Relaxed structures from a DFT study of these cases:
- an O vacancy with added Cl near the interface of amorphous SiO2 on amorphous InGaZnO4 (model 2)
- an O vacancy near the interface of amorphous SiO2 on amorphous InGaZnO4 (model 2)

They can include metastable forms and reference structures, such as a clean host or a free molecule. Learned potentials proposed many of the starting structures, and made any amorphous part.

A periodic cell (ClGa20In20O149Si35Zn20, net moment 1 μB), relaxed in r2SCAN:
245
Lattice="11 0 0 0 11 0 0 0 26.7144" pbc="T T T"
In 10.982 9.023 0.042
O 6.985 1.46 0.134
In 8.418 5.815 0.108
O 3.511 9.033 0.144
Zn 9.02 1.147 0.22
O 7.243 3.968 0.534
Zn 10.719 3.506 0.607
O 6.703 6.922 0.733
O 6.779 9.498 0.888
Zn 5.896 0.199 0.987
O 9.734 10.527 0.975
Ga 2.533 10.506 1.089
Zn 2.645 7.546 1.229
O 9.705 7.773 1.246
Zn 2.349 2.533 1.715
O 3.943 6.223 1.671
O 4.217 0.045 1.771
O 9.529 2.393 1.772
O 1.421 9.164 1.793
O 1.018 4.056 2.003
O 1.61 0.834 2.138
O 9.08 5.312 2.095
In 8.472 9.21 2.24
Zn 10.689 6.556 2.349
Zn 10.55 0.711 2.432
In 7.884 3.424 2.569
In 5.702 6.654 2.573
O 3.532 3.31 2.95
O 1.471 6.824 2.929
In 2.821 5.225 3.165
O 6.59 1.973 3.322
O 7.457 7.628 3.436
Ga 4.548 10.241 3.432
O 8.923 10.792 3.522
O 6.735 5.054 3.62
Ga 1.618 8.584 3.62
O 3.525 8.732 3.68
O 6.347 10.165 3.733
In 0.049 3.599 3.785
Ga 8.474 5.972 3.825
Zn 4.808 2.366 3.993
Zn 1.903 0.818 4.237
O 0.143 1.624 4.234
Ga 7.344 0.643 4.4
O 9.129 4.06 4.394
O 4.418 6.234 4.408
O 10.042 6.746 4.412
O 3.842 0.603 4.461
O 0.901 10.004 4.601
Zn 10.072 0.077 5.128
O 1.542 4.632 5.063
Zn 6.87 8.668 5.091
Ga 5.724 5.128 5.3
Ga 3.702 7.691 5.442
O 1.784 7.777 5.525
O 8.609 1.318 5.626
O 4.582 3.612 5.592
O 5.011 8.989 5.951
Ga 2.771 3.612 6.115
In 0.255 6.33 6.069
O 6.641 6.724 6.101
O 8.271 9.562 6.105
O 6.153 0.942 6.182
O 2.354 1.795 6.243
In 9 3.212 6.383
O 7.039 4.223 6.39
Ga 1.066 9.465 6.448
In 4.28 0.044 6.476
O 10.964 10.957 6.912
O 3.953 6.657 7.036
O 9.543 5.29 7.117
Zn 6.096 2.674 7.163
Zn 7.819 0.362 7.263
Ga 7.733 5.796 7.29
O 2.667 9.865 7.251
Ga 0.883 1.469 7.355
O 10.844 2.978 7.405
O 10.843 8.313 7.438
Zn 5.555 7.731 7.464
Ga 9.027 8.832 7.574
O 2.8 4.096 7.883
O 8.004 2.239 8.121
O 1.044 6.1 8.14
Ga 2.943 5.933 8.367
O 8.19 7.386 8.361
Zn 10.901 4.539 8.534
O 4.443 0.562 8.55
O 8.32 10.102 8.793
Zn 3.352 2.495 8.866
O 5.379 3.054 8.922
O 1.707 1.39 9.019
O 7.185 5.239 9.041
O 5.379 8.65 9.068
In 3.525 9.668 9.145
Ga 0.623 7.785 9.215
O 2.54 7.688 9.581
Ga 8.598 2.639 9.792
Ga 5.656 4.64 9.797
O 4.137 5.692 9.843
Ga 8.695 6.158 9.812
O 0.449 9.54 10.043
Zn 9.769 10.52 10.033
O 9.972 1.457 10.137
O 9.397 4.345 10.218
In 5.385 1.285 10.303
O 10.297 7.038 10.255
In 7.006 8.891 10.285
Ga 0.72 1.829 10.448
Cl 1.204 4.062 10.749
O 3.754 2.477 10.865
O 3.438 10.504 11.035
O 7.362 2.083 11.096
O 7.833 7.03 11.212
Ga 3.664 7.073 11.156
O 6.058 10.565 11.303
O 8.684 9.688 11.549
In 1.542 10.033 11.74
O 5.723 4.564 11.752
Ga 3.773 3.94 11.887
O 5.285 7.843 11.883
O 0.951 1.082 12.073
Zn 10.206 4.712 12.051
In 9.619 7.935 12.272
O 2.676 8.222 12.331
O 3.188 5.669 12.356
In 7.542 0.299 12.521
Zn 7.023 3.325 12.638
In 4.394 9.659 12.738
In 6.615 6.393 12.792
O 10.737 6.315 12.911
Zn 1.408 7.076 13.24
O 8.223 4.672 13.416
O 0.322 9.054 13.362
O 6.168 1.882 13.525
O 3.038 3.357 13.491
O 10.453 3.446 13.661
O 8.96 0.742 13.839
In 1.204 2.174 13.769
O 2.463 10.529 13.787
O 8.118 7.556 13.86
O 5.674 10.498 14.152
In 3.422 5.157 14.426
O 5.336 6.211 14.499
Si 1.165 9.905 14.505
Si 9.25 4.059 14.594
Si 5.637 1.002 14.784
O 0.187 0.119 14.979
Si 9.551 0.016 15.123
O 2.11 6.567 15.169
O 4.18 1.47 15.321
O 8.989 9.516 15.305
O 8.299 3.047 15.426
Si 8.185 8.128 15.374
O 4.058 8.233 15.65
O 1.708 2.593 15.658
O 9.873 5.017 15.763
Si 5.346 7.254 15.778
O 1.5 9.017 15.81
O 6.636 8.184 15.881
O 6.63 1.154 16.072
Si 3.207 2.438 16.15
Si 2.54 7.834 16.115
O 3.947 3.992 16.22
O 9.219 0.808 16.487
Si 8.014 1.873 16.504
O 8.923 7.258 16.502
O 5.128 6.246 17.031
Si 9.425 5.851 17.088
Si 4.686 4.764 17.498
O 3.123 1.968 17.675
O 2.581 7.567 17.689
O 5.939 3.901 17.942
O 8.25 5.096 17.908
O 8.017 2.454 18.01
O 10.584 6.172 18.173
O 0.725 0.806 18.413
Si 7.441 3.856 18.55
O 3.627 4.856 18.685
Si 1.988 1.797 18.799
O 1.374 3.216 19.265
Si 2.583 7.943 19.264
O 9.857 9.786 19.253
O 3.007 9.475 19.529
Si 10.836 0.067 19.567
Si 10.855 6.564 19.733
O 1.121 7.56 19.81
O 2.868 1.115 19.979
O 3.635 7.048 20.083
O 7.424 3.896 20.159
Si 3.792 5.454 20.192
O 9.899 1.149 20.351
O 9.668 7.436 20.427
O 0.126 5.171 20.534
Si 9.27 9 20.598
O 0.945 10.532 20.635
Si 2.543 10.646 20.561
Si 1.247 4.001 20.678
O 5.267 5.225 20.728
O 7.676 9.062 20.948
O 2.652 4.726 21.065
Si 6.506 4.447 21.385
Si 9.367 0.601 21.792
O 0.96 2.859 21.783
O 9.8 9.99 21.828
O 7.744 0.55 21.878
O 3.167 10.562 22.017
O 5.878 3.227 22.236
Si 7.212 10.024 22.206
O 7.318 5.483 22.284
O 5.619 9.887 22.296
O 10.011 1.522 22.946
Si 4.396 10.629 23.04
Si 0.44 2.262 23.185
O 4.912 1.103 23.433
O 9.607 4.996 23.403
O 8.802 7.42 23.357
Si 8.254 5.895 23.536
Si 5.325 2.643 23.62
O 7.819 9.745 23.691
O 1.368 1.212 24.017
O 3.961 3.375 24.169
O 0.46 3.482 24.226
O 0.931 6.006 24.266
Si 8.854 8.687 24.369
O 3.877 9.916 24.38
Si 10.768 4.898 24.499
O 6.481 2.868 24.744
O 3.205 7.349 24.787
O 10.296 9.191 24.816
O 7.564 5.663 24.946
Si 2.047 6.374 25.38
O 5.57 8.316 25.436
Si 3.988 8.653 25.37
Si 1.206 1.261 25.647
Si 3.464 3.525 25.703
O 8.145 8.217 25.777
O 2.746 4.958 25.898
O 10.233 4.911 26.049
O 10.788 1.825 26.188
O 2.386 2.356 26.231
O 1.535 10.799 26.244
Si 6.377 2.929 26.367
Si 6.723 8.265 26.535
O 1.29 7.148 26.579
O 4.765 3.185 26.653

A periodic cell (ClGa20In20O149Si35Zn20, charge +1), relaxed in r2SCAN:
245
Lattice="11 0 0 0 11 0 0 0 26.7144" pbc="T T T"
In 10.991 9.044 0.028
In 8.422 5.826 0.082
O 3.522 9.05 0.148
Zn 9.037 1.175 0.235
O 7.008 1.48 0.16
O 7.256 3.981 0.531
Zn 10.75 3.529 0.572
O 6.708 6.927 0.724
Zn 5.897 0.194 0.945
O 6.789 9.502 0.885
O 9.745 10.552 0.986
Ga 2.545 10.511 1.094
Zn 2.657 7.56 1.222
O 9.719 7.804 1.236
Zn 2.388 2.521 1.693
O 3.955 6.237 1.654
O 4.232 0.069 1.766
O 9.586 2.435 1.815
O 1.434 9.171 1.804
O 1.061 4.066 1.966
O 9.103 5.335 2.076
O 1.628 0.838 2.156
In 8.486 9.231 2.23
Zn 10.718 6.586 2.305
Zn 10.576 0.698 2.44
In 7.895 3.451 2.558
In 5.715 6.665 2.559
O 3.552 3.307 2.941
O 1.487 6.827 2.944
In 2.833 5.218 3.125
O 6.62 2.006 3.341
O 7.47 7.654 3.417
Ga 4.572 10.27 3.425
O 8.937 10.799 3.539
O 6.761 5.076 3.609
Ga 1.644 8.6 3.623
In 0.018 3.557 3.678
O 3.555 8.756 3.675
O 6.366 10.195 3.747
Ga 8.495 6 3.798
Zn 4.832 2.381 3.986
Zn 1.914 0.821 4.253
O 0.155 1.624 4.254
Ga 7.369 0.672 4.405
O 9.157 4.087 4.384
O 4.443 6.245 4.379
O 10.056 6.808 4.358
O 3.857 0.619 4.471
O 0.908 10.008 4.618
O 1.551 4.591 5.007
Zn 10.079 0.084 5.142
Zn 6.919 8.701 5.076
Ga 5.745 5.152 5.293
Ga 3.744 7.706 5.418
O 1.822 7.8 5.506
O 8.625 1.347 5.642
O 4.598 3.628 5.578
In 0.33 6.29 5.905
O 6.711 6.761 6.049
O 5.042 9.006 5.951
Ga 2.784 3.594 6.082
O 8.293 9.586 6.15
O 6.165 0.957 6.201
O 2.343 1.793 6.257
In 9.027 3.242 6.391
O 7.057 4.249 6.387
In 4.302 0.038 6.473
Ga 1.064 9.473 6.465
O 10.97 10.983 6.922
O 9.577 5.325 6.987
O 4.073 6.63 6.981
Zn 6.123 2.699 7.155
O 2.681 9.853 7.242
Zn 7.838 0.373 7.279
Ga 7.793 5.848 7.25
Ga 0.861 1.509 7.37
Zn 5.638 7.747 7.433
O 10.839 3.033 7.502
O 10.854 8.38 7.532
Ga 9.021 8.839 7.631
O 2.845 4.048 7.864
O 1.228 6.151 7.854
O 8.012 2.236 8.144
Ga 3.035 5.891 8.267
Zn 10.975 4.721 8.448
O 8.191 7.388 8.399
O 4.434 0.531 8.555
O 8.26 10.086 8.85
Zn 3.329 2.439 8.857
O 5.38 3.029 8.918
O 1.684 1.312 9.031
O 7.145 5.253 8.97
O 5.36 8.607 9.057
In 3.529 9.624 9.121
Ga 0.582 7.595 9.165
O 2.474 7.69 9.605
O 10.453 6.228 9.725
Ga 5.65 4.622 9.77
O 4.147 5.704 9.794
Ga 8.563 2.531 9.853
Ga 8.636 5.983 9.854
O 9.958 1.35 10.129
Zn 9.641 10.457 10.167
In 5.39 1.265 10.273
In 6.935 8.835 10.332
Ga 0.696 1.768 10.459
O 0.008 9.023 10.463
O 8.973 4.186 10.61
Cl 1.104 3.967 10.764
O 3.745 2.434 10.853
O 3.283 10.425 10.997
O 7.298 1.917 11.116
Ga 3.652 7.03 11.142
O 7.957 7.031 11.222
O 5.908 10.515 11.315
O 5.739 4.537 11.71
O 8.502 9.69 11.653
In 1.453 9.904 11.749
O 5.316 7.793 11.842
Ga 3.779 3.879 11.891
O 0.895 0.989 12.081
Zn 10.137 4.689 12.087
O 3.197 5.611 12.317
In 9.593 8.055 12.37
O 2.701 8.167 12.367
In 7.362 0.246 12.629
Zn 7.076 3.294 12.565
O 10.748 6.39 12.662
In 4.329 9.644 12.715
In 6.658 6.345 12.786
Zn 1.378 7.066 13.277
O 0.318 9.007 13.444
O 3.006 3.33 13.483
O 8.151 4.663 13.489
O 6.115 1.953 13.559
O 10.415 3.459 13.692
O 8.902 0.706 13.833
In 1.151 2.148 13.75
O 2.447 10.493 13.784
O 8.127 7.508 13.892
O 5.642 10.546 14.107
In 3.406 5.143 14.405
O 5.314 6.21 14.456
Si 1.162 9.909 14.55
Si 9.205 4.049 14.638
Si 5.584 1.043 14.796
O 0.157 0.122 14.968
Si 9.515 0 15.118
O 2.087 6.565 15.15
O 4.117 1.459 15.325
O 8.991 9.48 15.278
Si 8.163 8.109 15.4
O 8.3 3.014 15.475
O 1.657 2.597 15.631
O 4.035 8.217 15.622
Si 5.325 7.24 15.747
O 9.835 5.047 15.764
O 6.6 8.193 15.845
O 1.497 9.028 15.855
O 6.583 1.147 16.078
Si 3.149 2.446 16.144
Si 2.528 7.824 16.121
O 3.907 3.994 16.203
O 9.167 0.752 16.498
Si 7.977 1.835 16.534
O 8.862 7.256 16.559
O 5.119 6.226 16.993
Si 9.392 5.844 17.118
Si 4.667 4.753 17.486
O 3.071 1.985 17.667
O 2.586 7.536 17.686
O 5.918 3.88 17.919
O 8.232 5.052 17.914
O 7.975 2.406 18.04
O 10.557 6.164 18.188
O 0.69 0.81 18.415
Si 7.41 3.821 18.558
O 3.62 4.86 18.679
Si 1.951 1.801 18.805
O 1.344 3.222 19.271
Si 2.573 7.938 19.261
O 9.83 9.789 19.262
O 2.993 9.473 19.513
Si 10.813 0.066 19.576
Si 10.841 6.566 19.746
O 1.107 7.562 19.796
O 2.846 1.113 19.968
O 3.622 7.046 20.085
O 7.394 3.875 20.162
Si 3.783 5.452 20.192
O 9.889 1.151 20.368
O 9.656 7.439 20.441
O 0.117 5.179 20.552
Si 9.254 9.002 20.61
O 0.932 10.523 20.629
Si 2.529 10.642 20.55
Si 1.233 4.004 20.687
O 5.257 5.228 20.728
O 7.661 9.064 20.962
O 2.645 4.721 21.062
Si 6.494 4.45 21.389
Si 9.357 0.602 21.808
O 0.953 2.861 21.792
O 9.789 9.99 21.841
O 7.735 0.554 21.896
O 3.156 10.56 22.006
O 5.87 3.237 22.25
Si 7.199 10.028 22.217
O 7.325 5.488 22.268
O 5.607 9.892 22.304
O 10.008 1.52 22.963
Si 4.378 10.634 23.036
Si 0.435 2.264 23.192
O 4.89 1.109 23.436
O 9.616 5.006 23.391
O 8.809 7.426 23.354
Si 8.258 5.9 23.52
Si 5.317 2.644 23.626
O 7.804 9.745 23.703
O 1.369 1.216 24.025
O 3.962 3.386 24.182
O 0.458 3.484 24.235
O 0.944 6.013 24.265
Si 8.854 8.693 24.363
O 3.858 9.922 24.378
Si 10.775 4.909 24.486
O 6.477 2.854 24.753
O 3.215 7.35 24.806
O 10.291 9.212 24.814
O 7.564 5.659 24.928
Si 2.051 6.377 25.387
O 5.575 8.34 25.434
Si 3.991 8.665 25.369
Si 1.211 1.266 25.651
Si 3.47 3.534 25.713
O 8.155 8.209 25.775
O 2.74 4.96 25.917
O 10.239 4.932 26.038
O 10.796 1.835 26.201
O 2.397 2.354 26.243
O 1.53 10.805 26.259
Si 6.383 2.938 26.372
Si 6.731 8.271 26.527
O 1.291 7.156 26.586
O 4.772 3.194 26.667

A periodic cell (ClGa20In20O149Si35Zn20, charge +1), relaxed in r2SCAN:
245
Lattice="11 0 0 0 11 0 0 0 26.7144" pbc="T T T"
In 10.987 9.033 0.04
In 8.412 5.799 0.087
O 3.533 9.028 0.149
Zn 9.03 1.165 0.23
O 6.996 1.464 0.165
O 7.251 3.964 0.548
Zn 10.741 3.517 0.603
O 6.703 6.905 0.73
Zn 5.888 0.167 0.931
O 6.787 9.481 0.885
O 9.74 10.544 0.984
Ga 2.551 10.498 1.079
Zn 2.659 7.54 1.217
O 9.723 7.806 1.266
Zn 2.374 2.535 1.704
O 3.944 6.212 1.678
O 4.23 0.05 1.766
O 9.567 2.413 1.808
O 1.444 9.161 1.795
O 1.041 4.063 2.007
O 1.625 0.833 2.13
O 9.091 5.331 2.087
In 8.481 9.232 2.24
Zn 10.706 6.569 2.327
Zn 10.57 0.71 2.431
In 7.905 3.44 2.577
In 5.709 6.652 2.564
O 1.477 6.82 2.946
O 3.498 3.289 3.019
In 2.821 5.222 3.168
O 6.616 2.014 3.376
O 7.453 7.646 3.423
Ga 4.576 10.252 3.425
O 8.943 10.81 3.536
O 6.755 5.069 3.623
Ga 1.646 8.582 3.609
O 3.554 8.738 3.682
O 6.371 10.191 3.74
In 0.054 3.575 3.765
Ga 8.484 5.998 3.807
Zn 4.831 2.38 4.018
Zn 1.936 0.792 4.182
O 0.195 1.616 4.264
Ga 7.37 0.665 4.419
O 9.16 4.079 4.396
O 4.439 6.238 4.404
O 10.034 6.799 4.396
O 3.86 0.606 4.46
O 0.933 9.995 4.596
Zn 10.091 0.088 5.132
O 1.534 4.622 5.078
Zn 6.893 8.689 5.076
Ga 5.752 5.152 5.308
Ga 3.736 7.701 5.431
O 1.813 7.772 5.534
O 4.596 3.643 5.628
O 8.634 1.334 5.654
In 0.219 6.376 6.047
O 5.029 9.006 5.955
Ga 2.789 3.615 6.099
O 6.696 6.744 6.083
O 8.274 9.58 6.114
O 6.165 0.961 6.203
O 2.456 1.788 6.316
In 9.025 3.239 6.401
O 7.064 4.239 6.383
Ga 1.092 9.441 6.436
In 4.289 0.067 6.481
O 10.983 10.92 6.905
O 4.032 6.646 7.014
O 9.598 5.28 7.089
Zn 6.133 2.696 7.176
Zn 7.838 0.386 7.283
Ga 0.941 1.393 7.338
O 10.887 2.893 7.338
Ga 7.797 5.812 7.272
O 2.674 9.881 7.263
Zn 5.626 7.749 7.443
O 10.838 8.315 7.427
Ga 9.026 8.838 7.578
O 2.669 4.134 7.894
O 8.015 2.272 8.149
O 1.114 6.193 8.081
Zn 0.534 4.377 8.252
Ga 3 6.033 8.363
O 8.222 7.379 8.369
O 4.461 0.549 8.565
O 8.315 10.102 8.799
Zn 3.351 2.5 8.854
O 5.335 3.074 8.901
O 1.702 1.408 9.032
O 7.188 5.243 8.999
O 5.396 8.626 9.062
In 3.556 9.657 9.144
Ga 0.604 7.783 9.213
O 2.552 7.699 9.581
Ga 8.571 2.65 9.844
Ga 5.676 4.647 9.785
O 4.154 5.702 9.832
Ga 8.715 6.083 9.835
O 0.426 9.53 10.045
O 9.951 1.456 10.141
Zn 9.745 10.524 10.057
In 5.364 1.272 10.322
O 10.302 7.007 10.255
In 7.013 8.861 10.29
Ga 0.692 1.841 10.45
O 9.146 4.316 10.504
Cl 1.093 4.093 10.674
O 3.732 2.475 10.853
O 3.43 10.487 11.031
O 7.306 2.019 11.1
O 7.823 7.012 11.2
Ga 3.667 7.054 11.171
O 6.032 10.526 11.293
O 8.664 9.667 11.552
O 5.725 4.545 11.734
In 1.533 10.032 11.73
Ga 3.775 3.922 11.889
O 5.281 7.823 11.889
O 0.948 1.088 12.066
Zn 10.124 4.693 12.144
O 3.178 5.643 12.342
In 9.611 7.915 12.265
O 2.666 8.205 12.325
In 7.482 0.252 12.553
Zn 7.037 3.302 12.629
In 4.373 9.632 12.742
In 6.621 6.366 12.793
O 10.729 6.307 12.926
Zn 1.398 7.065 13.247
O 0.308 9.053 13.328
O 6.14 1.89 13.536
O 3.01 3.339 13.475
O 8.182 4.649 13.482
O 10.418 3.41 13.704
O 8.924 0.706 13.838
In 1.173 2.147 13.788
O 8.114 7.53 13.847
O 2.447 10.515 13.77
O 5.671 10.499 14.122
In 3.402 5.125 14.43
O 5.314 6.187 14.473
Si 1.145 9.892 14.487
Si 9.22 4.024 14.648
Si 5.616 0.996 14.788
O 0.168 0.109 14.955
Si 9.529 10.985 15.121
O 2.101 6.546 15.157
O 4.154 1.444 15.319
O 9 9.471 15.29
Si 8.173 8.095 15.367
O 8.277 3.007 15.469
O 4.041 8.215 15.613
O 1.699 2.586 15.659
O 9.864 4.988 15.792
Si 5.329 7.234 15.752
O 6.614 8.173 15.838
O 1.477 8.992 15.78
O 6.606 1.114 16.078
Si 2.528 7.819 16.102
Si 3.194 2.42 16.16
O 3.942 3.971 16.212
O 9.194 0.758 16.493
Si 7.989 1.823 16.534
O 8.873 7.215 16.507
O 5.115 6.229 17.005
Si 9.411 5.827 17.113
Si 4.685 4.748 17.492
O 3.112 1.955 17.683
O 2.577 7.57 17.675
O 5.941 3.885 17.927
O 8.26 5.046 17.937
O 7.988 2.397 18.039
O 10.57 6.183 18.18
O 0.715 0.802 18.424
Si 7.431 3.814 18.566
O 3.63 4.844 18.679
Si 1.98 1.79 18.814
O 1.371 3.213 19.273
Si 2.583 7.941 19.255
O 9.847 9.784 19.268
O 3.003 9.473 19.521
Si 10.83 0.062 19.582
Si 10.853 6.565 19.743
O 1.125 7.553 19.805
O 2.862 1.109 19.991
O 3.644 7.044 20.06
O 7.402 3.857 20.171
Si 3.793 5.451 20.186
O 9.901 1.145 20.371
O 9.672 7.436 20.446
O 0.121 5.169 20.538
Si 9.268 8.998 20.615
O 0.942 10.52 20.642
Si 2.54 10.635 20.564
Si 1.245 4.003 20.683
O 5.265 5.219 20.728
O 7.675 9.059 20.967
O 2.65 4.733 21.061
Si 6.498 4.439 21.391
Si 9.37 0.597 21.813
O 0.965 2.866 21.796
O 9.8 9.984 21.848
O 7.748 0.547 21.909
O 3.164 10.542 22.021
Si 7.212 10.02 22.224
O 5.871 3.233 22.259
O 7.328 5.479 22.27
O 5.62 9.888 22.311
O 10.022 1.517 22.966
Si 4.39 10.626 23.044
Si 0.448 2.263 23.194
O 4.892 1.104 23.441
O 9.611 4.983 23.406
O 8.816 7.407 23.364
Si 8.257 5.884 23.526
Si 5.317 2.638 23.634
O 7.812 9.727 23.711
O 1.38 1.216 24.03
O 3.96 3.378 24.192
O 0.467 3.477 24.245
O 0.934 6.006 24.271
Si 8.86 8.674 24.372
O 3.878 9.915 24.39
Si 10.772 4.895 24.499
O 6.471 2.848 24.766
O 3.21 7.341 24.8
O 10.296 9.194 24.823
O 7.556 5.643 24.932
Si 2.046 6.371 25.386
O 5.581 8.309 25.432
Si 3.999 8.647 25.368
Si 1.212 1.262 25.655
Si 3.466 3.53 25.721
O 8.162 8.185 25.785
O 2.739 4.957 25.921
O 10.237 4.915 26.053
O 10.798 1.828 26.21
O 2.393 2.354 26.257
O 1.536 10.796 26.25
Si 6.376 2.927 26.385
Si 6.734 8.247 26.53
O 1.29 7.148 26.588
O 4.765 3.191 26.682

A periodic cell (ClGa20In20O149Si35Zn20, charge +1), relaxed in r2SCAN:
245
Lattice="11 0 0 0 11 0 0 0 26.7144" pbc="T T T"
In 10.998 9.027 0.033
In 8.426 5.807 0.082
O 3.529 9.023 0.142
Zn 9.046 1.157 0.224
O 7.014 1.464 0.156
O 7.262 3.966 0.534
Zn 10.752 3.512 0.579
O 6.716 6.91 0.735
Zn 5.907 0.178 0.941
O 6.794 9.483 0.887
O 9.752 10.535 0.981
Ga 2.559 10.494 1.083
Zn 2.662 7.537 1.211
O 9.731 7.791 1.256
Zn 2.387 2.528 1.683
O 3.961 6.221 1.672
O 4.247 0.027 1.766
O 9.583 2.414 1.799
O 1.446 9.156 1.794
O 1.055 4.062 1.979
O 1.647 0.831 2.135
O 9.104 5.321 2.081
In 8.488 9.213 2.234
Zn 10.719 6.557 2.319
Zn 10.587 0.693 2.423
In 7.906 3.43 2.555
In 5.722 6.654 2.571
O 1.487 6.817 2.938
O 3.52 3.287 2.984
In 2.834 5.216 3.145
O 6.627 1.984 3.335
O 7.474 7.63 3.442
Ga 4.586 10.229 3.427
O 8.946 10.785 3.525
O 6.764 5.061 3.617
Ga 1.64 8.577 3.612
In 0.046 3.553 3.715
O 3.548 8.727 3.696
Ga 8.503 5.982 3.803
O 6.381 10.158 3.751
Zn 4.84 2.356 3.982
Zn 1.944 0.812 4.213
O 0.166 1.601 4.229
Ga 7.376 0.644 4.394
O 9.163 4.069 4.381
O 4.438 6.233 4.408
O 10.059 6.76 4.408
O 3.891 0.589 4.456
O 0.942 9.994 4.597
O 1.545 4.615 5.032
Zn 10.087 0.061 5.123
Zn 6.912 8.668 5.108
Ga 5.757 5.143 5.293
Ga 3.724 7.697 5.436
O 1.79 7.759 5.546
O 8.627 1.313 5.633
O 4.623 3.618 5.579
Ga 2.803 3.593 6.049
In 0.281 6.266 6.019
O 5.04 8.99 5.96
O 6.656 6.735 6.122
O 8.316 9.566 6.13
O 6.172 0.957 6.199
O 2.387 1.786 6.163
In 9.016 3.218 6.361
O 7.074 4.239 6.38
Ga 1.102 9.466 6.443
In 4.313 0.043 6.477
O 10.991 10.956 6.887
O 3.966 6.675 7.034
Zn 6.106 2.703 7.146
O 9.587 5.291 7.109
Zn 7.83 0.381 7.275
Ga 0.915 1.481 7.265
O 10.878 2.983 7.315
Ga 7.772 5.799 7.289
O 2.699 9.874 7.25
Zn 5.566 7.749 7.479
O 10.886 8.361 7.503
Ga 9.052 8.858 7.619
O 2.819 4.072 7.818
O 8.018 2.274 8.124
O 1.079 6.057 8.118
Ga 2.975 5.867 8.308
O 8.24 7.376 8.343
O 4.489 0.566 8.562
Zn 10.969 4.442 8.556
O 8.243 10.085 8.821
O 1.749 1.435 8.911
Zn 3.345 2.539 8.91
O 5.369 3.118 8.889
O 7.194 5.275 9.05
Ga 0.66 7.663 9.119
O 5.334 8.629 9.1
In 3.51 9.731 9.173
O 2.458 7.812 9.626
Ga 8.62 2.71 9.79
Ga 5.657 4.689 9.794
O 4.116 5.751 9.812
Ga 8.727 6.221 9.813
O 0.466 10.168 10.14
O 9.909 1.482 10.176
O 9.454 4.435 10.156
O 10.291 7.282 10.244
Zn 9.559 10.543 10.15
Ga 0.693 1.192 10.327
In 5.465 1.349 10.258
In 6.912 8.877 10.375
Cl 1.252 4.005 10.671
O 3.823 2.48 10.863
O 7.36 2.154 11.08
O 3.418 10.479 11.088
O 7.844 7.033 11.226
Ga 3.65 7.093 11.159
O 6.046 10.628 11.304
O 8.587 9.666 11.637
O 5.699 4.611 11.726
Ga 3.705 3.952 11.854
O 5.301 7.872 11.881
In 1.557 9.966 11.878
Zn 10.396 4.687 11.952
O 1.016 1.063 12.108
O 3.199 5.685 12.349
In 9.583 7.944 12.35
O 2.689 8.191 12.379
In 7.486 0.328 12.592
Zn 6.983 3.36 12.623
O 10.74 6.316 12.847
In 6.622 6.378 12.811
In 4.389 9.673 12.782
Zn 1.393 7.062 13.296
O 8.117 4.725 13.43
O 0.314 8.998 13.447
O 6.148 1.917 13.525
O 3.016 3.383 13.473
O 10.397 3.523 13.605
In 1.148 2.268 13.703
O 9 0.769 13.802
O 8.098 7.547 13.897
O 2.481 10.428 13.878
O 5.7 10.537 14.149
In 3.433 5.162 14.424
O 5.318 6.232 14.493
Si 9.195 4.127 14.557
Si 1.153 9.873 14.597
Si 5.615 1.045 14.794
O 0.176 0.095 15.013
Si 9.54 0.04 15.113
O 2.104 6.553 15.18
O 4.141 1.481 15.292
O 8.919 9.56 15.265
O 8.302 3.066 15.388
Si 8.157 8.157 15.401
O 1.661 2.609 15.603
O 9.813 5.089 15.723
O 4.032 8.228 15.669
Si 5.323 7.252 15.794
O 6.607 8.188 15.901
O 1.458 8.979 15.902
O 6.607 1.214 16.072
Si 3.15 2.439 16.121
O 3.908 3.987 16.214
Si 2.526 7.806 16.158
O 9.193 0.832 16.469
Si 8.009 1.917 16.49
O 8.933 7.332 16.534
O 5.105 6.222 17.024
Si 9.389 5.889 17.082
Si 4.654 4.745 17.503
O 3.057 1.946 17.634
O 2.596 7.508 17.721
O 5.91 3.88 17.939
O 8.179 5.147 17.862
O 8.035 2.505 17.988
O 10.551 6.144 18.177
O 0.686 0.776 18.412
Si 7.42 3.887 18.533
O 3.604 4.841 18.693
Si 1.95 1.768 18.786
O 1.345 3.189 19.257
Si 2.567 7.91 19.293
O 9.837 9.757 19.269
O 2.994 9.443 19.544
Si 10.814 0.04 19.58
Si 10.831 6.538 19.738
O 1.091 7.541 19.807
O 2.855 1.088 19.946
O 7.426 3.925 20.141
O 3.603 7.014 20.129
Si 3.77 5.42 20.211
O 9.881 1.12 20.368
O 9.644 7.405 20.438
O 0.111 5.145 20.534
Si 9.253 8.971 20.613
O 0.934 10.515 20.642
Si 2.532 10.63 20.557
Si 1.224 3.968 20.674
O 5.246 5.192 20.738
O 7.66 9.035 20.965
O 2.633 4.677 21.073
Si 6.51 4.445 21.381
Si 9.357 0.571 21.811
O 0.935 2.824 21.776
O 9.788 9.958 21.845
O 7.735 0.525 21.901
O 3.161 10.575 22.015
O 5.919 3.212 22.24
Si 7.199 10 22.219
O 7.316 5.492 22.273
O 5.606 9.868 22.303
O 10.007 1.486 22.969
Si 4.389 10.626 23.037
Si 0.432 2.237 23.186
O 4.917 1.095 23.436
O 9.609 4.981 23.393
O 8.827 7.406 23.363
Si 8.259 5.887 23.523
Si 5.348 2.63 23.617
O 7.8 9.716 23.708
O 1.376 1.2 24.019
O 3.99 3.375 24.169
O 0.459 3.464 24.222
O 0.942 5.993 24.259
Si 8.861 8.675 24.37
O 3.873 9.912 24.381
Si 10.774 4.886 24.482
O 6.499 2.844 24.752
O 3.215 7.338 24.791
O 10.294 9.201 24.821
O 7.562 5.648 24.932
Si 2.055 6.361 25.374
O 5.582 8.311 25.435
Si 3.999 8.645 25.362
Si 1.224 1.252 25.645
Si 3.485 3.521 25.696
O 8.164 8.187 25.784
O 2.756 4.947 25.9
O 10.242 4.91 26.037
O 10.811 1.821 26.201
O 2.41 2.345 26.231
O 1.546 10.79 26.25
Si 6.394 2.924 26.369
Si 6.737 8.249 26.531
O 1.297 7.135 26.579
O 4.781 3.181 26.661
